Relaxed crystal structures

ZrSeS (P2/m), relaxed in r2SCAN+rVV10:
{"group": "P2/m", "cell": {"a": 6.458, "b": 3.731, "c": 6.063, "beta": 88.88}, "sites": [["Zr", "1a", 0, 0, 0], ["Zr", "1e", 0.5, 0.5, 0], ["S", "2m", 0.3285, 0, 0.2319], ["Se", "2n", 0.829, 0.5, 0.2651]]}

HfZrSe2S2 (P2/m), relaxed in r2SCAN+rVV10:
{"group": "P2/m", "cell": {"a": 6.421, "b": 3.705, "c": 6.069, "beta": 88.98}, "sites": [["Zr", "1a", 0, 0, 0], ["Hf", "1e", 0.5, 0.5, 0], ["S", "2m", 0.3317, 0, 0.2308], ["Se", "2n", 0.8264, 0.5, 0.2648]]}

ThZrSe2S2 (P2/m), relaxed in r2SCAN+rVV10:
{"group": "P2/m", "cell": {"a": 6.944, "b": 4.017, "c": 6.043, "beta": 87.75}, "sites": [["Zr", "1a", 0, 0, 0], ["Th", "1e", 0.5, 0.5, 0], ["S", "2m", 0.3031, 0, 0.2294], ["Se", "2n", 0.8455, 0.5, 0.2566]]}

ThZr2Se3S3 (P31m), relaxed in r2SCAN+rVV10:
{"group": "P31m", "cell": {"a": 6.757, "c": 5.894}, "sites": [["Th", "1a", 0, 0, 0], ["Zr", "2b", "1/3", "2/3", -0.0917], ["S", "3c", 0.3796, 0, 0.161], ["Se", "3c", 0.6736, 0, 0.664]]}

ThZr2S6 (P31m), relaxed in r2SCAN+rVV10:
{"group": "P31m", "cell": {"a": 6.676, "c": 5.814}, "sites": [["Th", "1a", 0, 0, 0], ["Zr", "2b", "1/3", "2/3", -0.0649], ["S", "3c", 0.3731, 0, 0.1949], ["S", "3c", 0.6634, 0, 0.7099]]}

ThZr2Se3S3 (C2/m), relaxed in r2SCAN+rVV10:
{"group": "C2/m", "cell": {"a": 6.746, "b": 11.779, "c": 11.691, "beta": 77.97}, "sites": [["Th", "4i", 0.8833, 0, 0.8244], ["Zr", "8j", 0.9147, 0.3299, 0.7515], ["S", "4i", 0.2491, 0, 0.8994], ["S", "8j", 0.6715, 0.1952, 0.8831], ["Se", "4i", 0.6282, 0, 0.6375], ["Se", "8j", 0.1117, 0.1567, 0.6358]]}

ThZrSe2S2 (P21/m), relaxed in r2SCAN+rVV10:
{"group": "P2_1/m", "cell": {"a": 7.079, "b": 4.027, "c": 11.224, "beta": 79.38}, "sites": [["Th", "2e", 0.1547, 0.25, 0.8153], ["Zr", "2e", 0.6643, 0.75, 0.7503], ["S", "2e", 0.8948, 0.75, 0.9109], ["S", "2e", 0.5089, 0.25, 0.8771], ["Se", "2e", 0.357, 0.75, 0.6483], ["Se", "2e", 0.886, 0.25, 0.635]]}

Th2HfZr3Se6S6 (P1), relaxed in r2SCAN+rVV10:
{"group": "P1", "cell": {"a": 6.684, "b": 6.8, "c": 11.751, "alpha": 96.1, "beta": 77.58, "gamma": 119.44}, "sites": [["Th", "1a", 0.883, 0, 0.8181], ["Th", "1a", 0.1174, -0.0008, 0.1822], ["Hf", "1a", 0.2574, 0.6569, 0.7479], ["Zr", "1a", 0.6024, 0.3432, 0.7423], ["Zr", "1a", 0.7417, 0.3426, 0.2564], ["Zr", "1a", 0.3984, 0.6559, 0.2566], ["Se", "1a", 0.2626, -0.0013, 0.9045], ["Se", "1a", 0.7383, -0.0008, 0.0953], ["S", "1a", 0.8813, 0.3975, 0.8781], ["S", "1a", 0.4834, 0.602, 0.878], ["S", "1a", 0.119, 0.6019, 0.1222], ["S", "1a", 0.5161, 0.3964, 0.1221], ["S", "1a", 0.6248, -0.0049, 0.6502], ["S", "1a", 0.3703, -0.0005, 0.3511], ["Se", "1a", 0.28, 0.3142, 0.6307], ["Se", "1a", 0.9756, 0.6912, 0.6312], ["Se", "1a", 0.7206, 0.6904, 0.3704], ["Se", "1a", 0.0295, 0.3085, 0.3704]]}

Th2HfZr3Se6S6 (P1), relaxed in rev-vdW-DF2:
{"group": "P1", "cell": {"a": 6.639, "b": 6.775, "c": 11.719, "alpha": 96.13, "beta": 77.53, "gamma": 119.33}, "sites": [["Th", "1a", 0.883, 0, 0.8181], ["Th", "1a", 0.1201, -0.0001, 0.1805], ["Hf", "1a", 0.2591, 0.6558, 0.7455], ["Zr", "1a", 0.6049, 0.3441, 0.7403], ["Zr", "1a", 0.7429, 0.3444, 0.2566], ["Zr", "1a", 0.3986, 0.6558, 0.2566], ["Se", "1a", 0.2672, -0.0005, 0.9044], ["Se", "1a", 0.7366, -0.0003, 0.0936], ["S", "1a", 0.8825, 0.4, 0.8786], ["S", "1a", 0.4825, 0.5995, 0.8785], ["S", "1a", 0.1202, 0.6, 0.1199], ["S", "1a", 0.52, 0.3995, 0.1198], ["S", "1a", 0.6294, -0.0045, 0.6475], ["S", "1a", 0.3693, 0.0003, 0.3518], ["Se", "1a", 0.2804, 0.3111, 0.6272], ["Se", "1a", 0.978, 0.6936, 0.6277], ["Se", "1a", 0.7228, 0.6937, 0.3719], ["Se", "1a", 0.0295, 0.307, 0.3718]]}

Th2HfZr3Se6S6 (Pm), relaxed in r2SCAN+rVV10:
{"group": "Pm", "cell": {"a": 8.976, "b": 3.873, "c": 13.68, "beta": 90.21}, "sites": [["Th", "1a", 0.453, 0, 0.838], ["Th", "1b", 0.0375, 0.5, 0.3378], ["Zr", "1a", 0.1495, 0, 0.0645], ["Zr", "1b", 0.3394, 0.5, 0.5657], ["Hf", "1b", 0.8134, 0.5, 0.9457], ["Zr", "1a", 0.6736, 0, 0.4433], ["Se", "1a", 0.0096, 0, 0.8887], ["Se", "1b", 0.4723, 0.5, 0.3881], ["Se", "1b", 0.9589, 0.5, 0.1176], ["Se", "1a", 0.5305, 0, 0.6184], ["Se", "1b", 0.3396, 0.5, 1.0039], ["Se", "1a", 0.1484, 0, 0.5047], ["S", "1a", 0.6587, 0, 0.0052], ["S", "1b", 0.8309, 0.5, 0.5038], ["S", "1a", 0.2153, 0, 0.2439], ["S", "1b", 0.2736, 0.5, 0.7446], ["S", "1b", 0.6677, 0.5, 0.7952], ["S", "1a", 0.8231, 0, 0.2934]]}

Th2HfZr3Se6S6 (P-1), relaxed in r2SCAN+rVV10:
{"group": "P-1", "cell": {"a": 8.273, "b": 7.49, "c": 14.35, "alpha": 90.07, "beta": 90.33, "gamma": 89.44}, "sites": [["Th", "2i", 0.3555, 0.1387, 0.7977], ["Th", "2i", 0.849, 0.6413, 0.704], ["Hf", "2i", 0.1948, 0.119, 0.0503], ["Zr", "2i", 0.2166, 0.6158, 0.0491], ["Zr", "2i", 0.7036, 0.6181, 0.4477], ["Zr", "2i", 0.7166, 0.1156, 0.4506], ["S", "2i", 0.3354, 0.1081, 0.2013], ["S", "2i", 0.3482, 0.6153, 0.2013], ["S", "2i", 0.8307, 0.6071, 0.2933], ["S", "2i", 0.8449, 0.1164, 0.2985], ["Se", "2i", 0.0023, 0.1358, 0.8915], ["Se", "2i", -0.0002, 0.6221, 0.8887], ["Se", "2i", 0.5032, 0.6369, 0.607], ["Se", "2i", 0.4991, 0.122, 0.6113], ["S", "2i", 0.1581, 0.1378, 0.457], ["S", "2i", 0.6594, 0.6416, 0.0395], ["Se", "2i", 0.1555, 0.6295, 0.4471], ["Se", "2i", 0.6578, 0.127, 0.0486]]}

Th2HfZr3Se6S6 (P-1), relaxed in r2SCAN+rVV10:
{"group": "P-1", "cell": {"a": 7.091, "b": 7.826, "c": 15.337, "alpha": 90.05, "beta": 90.01, "gamma": 90.15}, "sites": [["Th", "2i", 0.3353, 0.1251, 0.7969], ["Th", "2i", 0.8346, 0.6258, 0.7035], ["Hf", "2i", 0.2476, 0.1202, 0.0471], ["Zr", "2i", 0.2512, 0.6264, 0.0383], ["Zr", "2i", 0.7492, 0.6212, 0.4514], ["Zr", "2i", 0.7514, 0.1262, 0.4617], ["Se", "2i", 0.3257, 0.0902, 0.2129], ["Se", "2i", 0.3292, 0.652, 0.2069], ["Se", "2i", 0.8251, 0.5887, 0.2846], ["Se", "2i", 0.8303, 0.1517, 0.2926], ["S", "2i", 0.9943, 0.1296, 0.9159], ["Se", "2i", 0.9801, 0.6238, 0.8991], ["S", "2i", 0.4939, 0.6324, 0.5848], ["Se", "2i", 0.4811, 0.1211, 0.6018], ["S", "2i", 0.1236, 0.1356, 0.4473], ["S", "2i", 0.6242, 0.6377, 0.0515], ["S", "2i", 0.1299, 0.6158, 0.4405], ["S", "2i", 0.6288, 0.1148, 0.0582]]}
